Relaxed surfaces of SnMgB2O6 (R-3)

Miller indices refer to the conventional cell with roughly a = 4.7 Å, c = 14.7 Å. A slab's termination, or an adsorbate's site, needn't be the most stable one. Unless it was free, the lattice is the bulk crystal's, which may come from another functional.

A (10-14) slab (6 B, 3 Mg, 18 O and 3 Sn atoms), relaxed in RPBE:
30
Lattice="4.8023 0 0 0 7.5642 0 0 0 21.675" pbc="T T F"
O 0.753 1.673 7.199
O 3.979 5.488 7.188
B 0.067 2.606 7.844
O 3.431 2.665 7.836
O 1.344 6.315 7.89
Mg 2.306 0.763 8.05
B 4.742 6.334 7.975
Sn 2.458 4.505 8.125
O 0.697 3.586 8.713
O 4.102 7.236 8.851
O 1.697 0.959 10.046
O 3.102 4.781 10.072
Sn 0 0 10.837
B 2.399 1.854 10.835
O 3.787 1.864 10.836
Mg 0 3.782 10.837
O 1.015 5.7 10.839
B 2.403 5.71 10.84
O 1.7 2.783 11.603
O 3.105 6.605 11.629
O 0.701 0.328 12.824
O 4.105 3.978 12.962
Sn 2.345 3.059 13.55
Mg 2.496 6.801 13.625
B 0.06 1.23 13.7
O 3.458 1.249 13.785
O 1.371 4.899 13.839
B 4.735 4.959 13.831
O 0.824 2.076 14.487
O 4.049 5.891 14.476

A (10-14) slab with N added as an adsorbate (12 B, 6 Mg, 1 N, 36 O and 6 Sn atoms, net moment 1 μB), relaxed in RPBE with the first 36 atoms held:
61
Lattice="4.8023 7.5642 0 -4.8023 7.5642 0 0 0 21.675" pbc="T T F"
O 0.753 1.673 5.949
O -0.824 5.488 5.938
O 0.753 9.238 5.949
O -0.824 13.052 5.938
B 0.067 2.606 6.594
O -1.371 2.665 6.586
O -3.458 6.315 6.64
O 1.344 6.315 6.64
O -1.371 10.23 6.586
B 0.067 10.17 6.594
B -0.06 6.334 6.725
B -0.06 13.898 6.725
Mg -2.496 8.327 6.8
Mg 2.306 8.327 6.8
Sn -2.345 4.505 6.875
Sn 2.458 4.505 6.875
O 0.697 3.586 7.463
O 0.697 11.15 7.463
O -0.701 7.236 7.601
O 4.102 7.236 7.601
O -1.7 4.781 8.822
O -3.105 8.523 8.796
O 1.697 8.523 8.796
O -1.7 12.345 8.822
Sn 0 0 9.587
O -1.015 1.864 9.586
Mg 0 3.782 9.587
B -2.399 5.71 9.59
O 1.015 5.7 9.589
B 2.403 5.71 9.59
Sn 0 7.564 9.587
B -2.403 9.418 9.585
O -1.015 9.428 9.586
B 2.399 9.418 9.585
Mg 0 11.346 9.587
O 1.015 13.264 9.589
O 1.701 2.752 10.384
O -1.7 6.601 10.38
O 3.089 6.63 10.367
O 1.7 10.333 10.37
O -0.751 11.665 11.517
O -0.63 4.024 11.624
O -4.213 7.867 11.615
O 0.706 7.916 11.636
Sn 2.458 10.684 12.248
Mg -2.41 6.704 12.368
Mg 2.616 6.66 12.392
O -1.512 8.61 12.404
B -0.167 8.658 12.384
Sn -2.407 10.638 12.375
B 0.025 1.262 12.473
B -0.036 4.991 12.549
O 1.386 4.934 12.595
O 3.388 8.856 12.596
O 1.399 12.364 12.625
B -0.094 12.258 12.777
O 0.779 2.121 13.223
O -0.788 5.863 13.204
O 0.45 9.774 13.171
O -0.71 13.346 13.327
N -0.446 10.81 13.582

A (10-14) slab with N added as an adsorbate (12 B, 6 Mg, 1 N, 36 O and 6 Sn atoms, net moment 1 μB), relaxed in RPBE with the first 36 atoms held:
61
Lattice="4.8023 7.5642 0 -4.8023 7.5642 0 0 0 21.675" pbc="T T F"
O 0.753 1.673 5.949
O -0.824 5.488 5.938
O 0.753 9.238 5.949
O -0.824 13.052 5.938
B 0.067 2.606 6.594
O -1.371 2.665 6.586
O -3.458 6.315 6.64
O 1.344 6.315 6.64
O -1.371 10.23 6.586
B 0.067 10.17 6.594
B -0.06 6.334 6.725
B -0.06 13.898 6.725
Mg -2.496 8.327 6.8
Mg 2.306 8.327 6.8
Sn -2.345 4.505 6.875
Sn 2.458 4.505 6.875
O 0.697 3.586 7.463
O 0.697 11.15 7.463
O -0.701 7.236 7.601
O 4.102 7.236 7.601
O -1.7 4.781 8.822
O -3.105 8.523 8.796
O 1.697 8.523 8.796
O -1.7 12.345 8.822
Sn 0 0 9.587
O -1.015 1.864 9.586
Mg 0 3.782 9.587
B -2.399 5.71 9.59
O 1.015 5.7 9.589
B 2.403 5.71 9.59
Sn 0 7.564 9.587
B -2.403 9.418 9.585
O -1.015 9.428 9.586
B 2.399 9.418 9.585
Mg 0 11.346 9.587
O 1.015 13.264 9.589
O 1.723 10.383 10.339
O 1.704 2.767 10.377
O -1.697 6.585 10.397
O 3.117 6.583 10.395
O 0.753 7.983 11.455
O -4.12 7.888 11.572
O -0.646 11.485 11.777
O -0.784 4.009 11.87
Mg -2.438 6.83 12.304
Sn -2.354 10.451 12.312
Sn 2.205 10.508 12.342
B 0.044 1.228 12.461
Mg 2.478 6.802 12.494
O 3.449 8.802 12.544
O 1.44 4.739 12.58
B 0.073 4.846 12.553
O -1.395 8.64 12.632
B -0.05 12.499 12.631
B 0.082 8.43 12.728
O 1.399 12.444 12.652
O -0.517 6.05 13.114
O 0.822 2.052 13.243
O -0.727 13.446 13.252
O 0.799 9.531 13.371
N 0.434 7.062 13.49

A (10-14) slab with N added as an adsorbate (12 B, 6 Mg, 1 N, 36 O and 6 Sn atoms, net moment 1 μB), relaxed in RPBE with the first 36 atoms held:
61
Lattice="4.8023 7.5642 0 -4.8023 7.5642 0 0 0 21.675" pbc="T T F"
O 0.753 1.673 5.949
O -0.824 5.488 5.938
O 0.753 9.238 5.949
O -0.824 13.052 5.938
B 0.067 2.606 6.594
O -1.371 2.665 6.586
O -3.458 6.315 6.64
O 1.344 6.315 6.64
O -1.371 10.23 6.586
B 0.067 10.17 6.594
B -0.06 6.334 6.725
B -0.06 13.898 6.725
Mg -2.496 8.327 6.8
Mg 2.306 8.327 6.8
Sn -2.345 4.505 6.875
Sn 2.458 4.505 6.875
O 0.697 3.586 7.463
O 0.697 11.15 7.463
O -0.701 7.236 7.601
O 4.102 7.236 7.601
O -1.7 4.781 8.822
O -3.105 8.523 8.796
O 1.697 8.523 8.796
O -1.7 12.345 8.822
Sn 0 0 9.587
O -1.015 1.864 9.586
Mg 0 3.782 9.587
B -2.399 5.71 9.59
O 1.015 5.7 9.589
B 2.403 5.71 9.59
Sn 0 7.564 9.587
B -2.403 9.418 9.585
O -1.015 9.428 9.586
B 2.399 9.418 9.585
Mg 0 11.346 9.587
O 1.015 13.264 9.589
O 1.704 2.735 10.42
O -1.695 6.604 10.375
O 3.099 6.608 10.384
O 1.716 10.344 10.361
O 0.664 7.937 11.532
O -4.181 7.73 11.649
O -0.673 11.637 11.601
O -0.694 3.98 11.722
Mg 2.223 6.889 12.196
Sn 2.417 10.564 12.296
O 1.316 5.07 12.433
Mg -2.306 6.852 12.351
B -0.003 8.816 12.423
B 0.005 1.127 12.479
B -0.094 5.045 12.542
O -1.376 8.765 12.516
Sn -2.478 10.654 12.501
O 3.383 8.669 12.552
O 1.42 12.393 12.599
B 0.062 12.082 12.654
O 0.709 2.012 13.226
O -0.816 5.921 13.222
O 0.778 9.694 13.165
O -0.559 12.308 13.933
N -1.666 11.575 14.296

A (10-14) slab with N added as an adsorbate (12 B, 6 Mg, 1 N, 36 O and 6 Sn atoms, net moment 1 μB), relaxed in RPBE with the first 36 atoms held:
61
Lattice="4.8023 7.5642 0 -4.8023 7.5642 0 0 0 21.675" pbc="T T F"
O 0.753 1.673 5.949
O -0.824 5.488 5.938
O 0.753 9.238 5.949
O -0.824 13.052 5.938
B 0.067 2.606 6.594
O -1.371 2.665 6.586
O -3.458 6.315 6.64
O 1.344 6.315 6.64
O -1.371 10.23 6.586
B 0.067 10.17 6.594
B -0.06 6.334 6.725
B -0.06 13.898 6.725
Mg -2.496 8.327 6.8
Mg 2.306 8.327 6.8
Sn -2.345 4.505 6.875
Sn 2.458 4.505 6.875
O 0.697 3.586 7.463
O 0.697 11.15 7.463
O -0.701 7.236 7.601
O 4.102 7.236 7.601
O -1.7 4.781 8.822
O -3.105 8.523 8.796
O 1.697 8.523 8.796
O -1.7 12.345 8.822
Sn 0 0 9.587
O -1.015 1.864 9.586
Mg 0 3.782 9.587
B -2.399 5.71 9.59
O 1.015 5.7 9.589
B 2.403 5.71 9.59
Sn 0 7.564 9.587
B -2.403 9.418 9.585
O -1.015 9.428 9.586
B 2.399 9.418 9.585
Mg 0 11.346 9.587
O 1.015 13.264 9.589
O 1.704 2.77 10.359
O -1.702 6.593 10.41
O 3.1 6.611 10.376
O 1.7 10.312 10.406
O -0.612 3.956 11.497
O -4.151 7.917 11.577
O 0.639 7.792 11.651
O -0.78 11.555 11.675
Mg -2.529 6.855 12.342
Mg 2.479 6.917 12.344
Sn -2.431 10.563 12.3
B -0.008 1.252 12.447
O 1.23 12.587 12.382
B 0.021 8.759 12.475
O 3.411 8.828 12.543
Sn 2.312 10.735 12.45
B -0.173 12.59 12.499
B -0.002 4.459 12.606
O -1.396 8.746 12.552
O 1.33 4.796 12.723
O 0.768 2.117 13.21
O 0.737 9.653 13.223
O -0.874 13.472 13.198
N -1.107 4.629 13.642
O -1.432 5.871 13.89

A (10-14) slab (12 B, 6 Mg, 36 O and 6 Sn atoms), relaxed in RPBE with the first 36 atoms held:
60
Lattice="4.8023 7.5642 0 -4.8023 7.5642 0 0 0 21.675" pbc="T T F"
O 0.753 1.673 5.949
O -0.824 5.488 5.938
O 0.753 9.238 5.949
O -0.824 13.052 5.938
B 0.067 2.606 6.594
O -1.371 2.665 6.586
O -3.458 6.315 6.64
O 1.344 6.315 6.64
O -1.371 10.23 6.586
B 0.067 10.17 6.594
B -0.06 6.334 6.725
B -0.06 13.898 6.725
Mg -2.496 8.327 6.8
Mg 2.306 8.327 6.8
Sn -2.345 4.505 6.875
Sn 2.458 4.505 6.875
O 0.697 3.586 7.463
O 0.697 11.15 7.463
O -0.701 7.236 7.601
O 4.102 7.236 7.601
O -1.7 4.781 8.822
O -3.105 8.523 8.796
O 1.697 8.523 8.796
O -1.7 12.345 8.822
Sn 0 0 9.587
O -1.015 1.864 9.586
Mg 0 3.782 9.587
B -2.399 5.71 9.59
O 1.015 5.7 9.589
B 2.403 5.71 9.59
Sn 0 7.564 9.587
B -2.403 9.418 9.585
O -1.015 9.428 9.586
B 2.399 9.418 9.585
Mg 0 11.346 9.587
O 1.015 13.264 9.589
O 1.701 2.783 10.352
O -1.697 6.604 10.379
O 3.106 6.604 10.379
O 1.701 10.348 10.352
O -4.1 7.889 11.573
O 0.703 7.891 11.572
O -0.694 3.976 11.713
O -0.694 11.54 11.713
Sn -2.455 10.62 12.301
Sn 2.348 10.619 12.301
Mg -2.304 6.801 12.376
Mg 2.499 6.8 12.376
B 0.063 1.228 12.45
O -1.343 8.812 12.535
B 0.062 8.792 12.45
O 3.46 8.812 12.535
O 1.374 4.895 12.592
B -0.064 4.955 12.582
B -0.064 12.519 12.582
O 1.374 12.458 12.593
O 0.827 2.072 13.237
O -0.749 5.889 13.225
O 0.826 9.636 13.237
O -0.749 13.453 13.225
